Relaxed surfaces of Ta2N (P-31m)

Miller indices refer to the conventional cell with roughly a = 5.3 Å, c = 4.9 Å. A slab's termination, or an adsorbate's site, needn't be the most stable one. Unless it was free, the lattice is the bulk crystal's, which may come from another functional.

A (11-21) slab (24 N and 48 Ta atoms), relaxed in RPBE:
72
Lattice="7.3005 0 0 -2.8847 14.3133 0 0 0 24.3114" pbc="T T F"
N 7.286 0.019 7.623
N 2.184 6.186 8.45
N -1.194 10.933 8.411
N 0.741 13.321 8.423
N 0.219 3.815 8.472
Ta -1.47 13.134 8.472
Ta 5.408 3.696 8.645
Ta 0 6.001 8.639
Ta 1.928 8.276 8.614
Ta 4.005 10.78 8.636
Ta 3.324 1.099 8.68
Ta 2.915 13.544 8.736
Ta 0.428 1.643 8.754
Ta -0.961 8.786 8.849
Ta 2.321 4.078 8.915
Ta 4.328 6.373 8.855
Ta 0.893 11.217 8.875
N 3.857 2.826 9.793
N 2.417 9.966 9.788
Ta 5.394 1.556 10.753
Ta 0.074 3.935 10.835
Ta 2.011 6.302 10.83
Ta 3.945 8.722 10.786
Ta -1.344 11.087 10.776
Ta 0.59 13.44 10.777
N 0.246 1.764 10.918
N 2.75 13.715 10.908
N 4.184 6.563 10.956
N -1.189 8.904 10.951
Ta -2.404 13.925 11.099
Ta 2.397 2.047 11.182
Ta 4.351 4.388 11.208
Ta -0.969 6.762 11.205
Ta 0.977 9.165 11.192
Ta 2.904 11.554 11.163
N -0.929 12.714 12.125
N 0.507 5.559 12.187
Ta 0.066 1.913 13.129
Ta 3.975 6.719 13.148
Ta -1.399 9.108 13.12
Ta 0.548 11.511 13.106
Ta 2.528 13.885 13.103
Ta 1.983 4.348 13.213
N 2.217 2.195 13.393
N 4.129 4.558 13.404
N 0.768 9.369 13.361
N 2.695 11.71 13.355
Ta 2.389 0.024 13.477
Ta 6.289 4.833 13.535
Ta 0.923 7.186 13.536
Ta 2.934 9.551 13.525
Ta 4.868 11.971 13.482
Ta 4.37 2.404 13.558
N 5.907 1.134 14.518
N 4.462 8.307 14.524
Ta -1.315 7.056 15.436
Ta -2.742 14.196 15.396
Ta 0.539 9.487 15.462
Ta 2.551 11.9 15.456
Ta 2.035 2.317 15.558
Ta 6.44 2.861 15.631
Ta 3.964 4.729 15.576
Ta 4.355 0.264 15.666
Ta 2.873 7.493 15.675
Ta 4.951 9.998 15.698
Ta -0.422 12.272 15.672
N 2.245 0.145 15.839
Ta 1.048 5.139 15.839
N 6.138 4.952 15.888
N 0.772 7.34 15.9
N 4.695 12.087 15.862
N 2.478 3.941 16.688

A (11-21) slab with N added as an adsorbate (25 N and 48 Ta atoms), relaxed in RPBE with the first 47 atoms held:
73
Lattice="7.3005 0 0 -2.8847 14.3133 0 0 0 24.3114" pbc="T T F"
N 7.286 0.019 6.373
N 0.219 3.815 7.222
N 2.184 6.186 7.2
N -1.194 10.933 7.161
Ta -1.47 13.134 7.222
N 0.741 13.321 7.173
Ta 3.324 1.099 7.43
Ta 5.408 3.696 7.395
Ta 0 6.001 7.389
Ta 1.928 8.276 7.364
Ta 4.005 10.78 7.386
Ta 0.428 1.643 7.504
Ta 2.915 13.544 7.486
Ta 4.328 6.373 7.605
Ta -0.961 8.786 7.599
Ta 0.893 11.217 7.625
Ta 2.321 4.078 7.665
N 3.857 2.826 8.543
N 2.417 9.966 8.538
Ta 5.394 1.556 9.503
Ta 3.945 8.722 9.536
Ta -1.344 11.087 9.526
Ta 0.59 13.44 9.527
Ta 0.074 3.935 9.585
Ta 2.011 6.302 9.58
N 0.246 1.764 9.668
N 4.184 6.563 9.706
N -1.189 8.904 9.701
N 2.75 13.715 9.658
Ta -2.404 13.925 9.849
Ta 2.397 2.047 9.932
Ta 0.977 9.165 9.942
Ta 2.904 11.554 9.913
Ta 4.351 4.388 9.958
Ta -0.969 6.762 9.955
N 0.507 5.559 10.937
N -0.929 12.714 10.875
Ta 0.066 1.913 11.879
Ta 3.975 6.719 11.898
Ta -1.399 9.108 11.87
Ta 0.548 11.511 11.856
Ta 2.528 13.885 11.853
Ta 1.983 4.348 11.963
N 2.217 2.195 12.143
N 0.768 9.369 12.111
N 2.695 11.71 12.105
N 4.129 4.558 12.154
Ta 2.371 0.025 12.228
Ta 4.859 11.997 12.223
Ta 4.366 2.404 12.301
Ta 6.288 4.83 12.284
Ta 0.916 7.192 12.276
Ta 2.926 9.561 12.291
N 5.906 1.144 13.246
N 4.46 8.302 13.261
Ta -2.753 14.205 14.145
Ta -1.317 7.058 14.179
Ta 2.018 2.33 14.306
Ta 3.962 4.724 14.325
Ta 0.557 9.506 14.284
Ta 2.52 11.89 14.267
Ta 4.335 0.294 14.37
Ta 6.43 2.861 14.38
Ta 2.872 7.459 14.393
Ta 4.973 10.019 14.381
Ta -0.408 12.287 14.522
N 2.222 0.164 14.594
N 6.128 4.954 14.635
Ta 1.034 5.131 14.584
N 0.766 7.337 14.627
N 4.687 12.109 14.587
N 2.471 3.947 15.44
N 1.032 11.116 15.395

A (11-21) slab with N added as an adsorbate (25 N and 48 Ta atoms), relaxed in RPBE with the first 47 atoms held:
73
Lattice="7.3005 0 0 -2.8847 14.3133 0 0 0 24.3114" pbc="T T F"
N 7.286 0.019 6.373
N 0.219 3.815 7.222
N 2.184 6.186 7.2
N -1.194 10.933 7.161
Ta -1.47 13.134 7.222
N 0.741 13.321 7.173
Ta 3.324 1.099 7.43
Ta 5.408 3.696 7.395
Ta 0 6.001 7.389
Ta 1.928 8.276 7.364
Ta 4.005 10.78 7.386
Ta 0.428 1.643 7.504
Ta 2.915 13.544 7.486
Ta 4.328 6.373 7.605
Ta -0.961 8.786 7.599
Ta 0.893 11.217 7.625
Ta 2.321 4.078 7.665
N 3.857 2.826 8.543
N 2.417 9.966 8.538
Ta 5.394 1.556 9.503
Ta 3.945 8.722 9.536
Ta -1.344 11.087 9.526
Ta 0.59 13.44 9.527
Ta 0.074 3.935 9.585
Ta 2.011 6.302 9.58
N 0.246 1.764 9.668
N 4.184 6.563 9.706
N -1.189 8.904 9.701
N 2.75 13.715 9.658
Ta -2.404 13.925 9.849
Ta 2.397 2.047 9.932
Ta 0.977 9.165 9.942
Ta 2.904 11.554 9.913
Ta 4.351 4.388 9.958
Ta -0.969 6.762 9.955
N 0.507 5.559 10.937
N -0.929 12.714 10.875
Ta 0.066 1.913 11.879
Ta 3.975 6.719 11.898
Ta -1.399 9.108 11.87
Ta 0.548 11.511 11.856
Ta 2.528 13.885 11.853
Ta 1.983 4.348 11.963
N 2.217 2.195 12.143
N 0.768 9.369 12.111
N 2.695 11.71 12.105
N 4.129 4.558 12.154
Ta 2.392 0.025 12.227
Ta 4.872 11.971 12.224
Ta 4.37 2.41 12.297
Ta 6.289 4.832 12.284
Ta 0.923 7.18 12.286
Ta 2.93 9.554 12.284
N 4.481 8.288 13.237
N 5.911 1.139 13.256
Ta -2.738 14.191 14.135
Ta -1.303 7.058 14.201
Ta 0.593 9.49 14.221
Ta 2.564 11.868 14.21
Ta 2.031 2.318 14.306
Ta 3.97 4.705 14.322
Ta 4.366 0.295 14.421
Ta 6.431 2.858 14.381
Ta 2.855 7.555 14.409
Ta 4.882 9.998 14.445
Ta -0.42 12.279 14.412
N 2.255 0.156 14.583
N 6.132 4.952 14.632
Ta 1.038 5.125 14.597
N 0.757 7.297 14.65
N 4.744 12.106 14.596
N 2.684 9.747 14.684
N 2.482 3.952 15.445
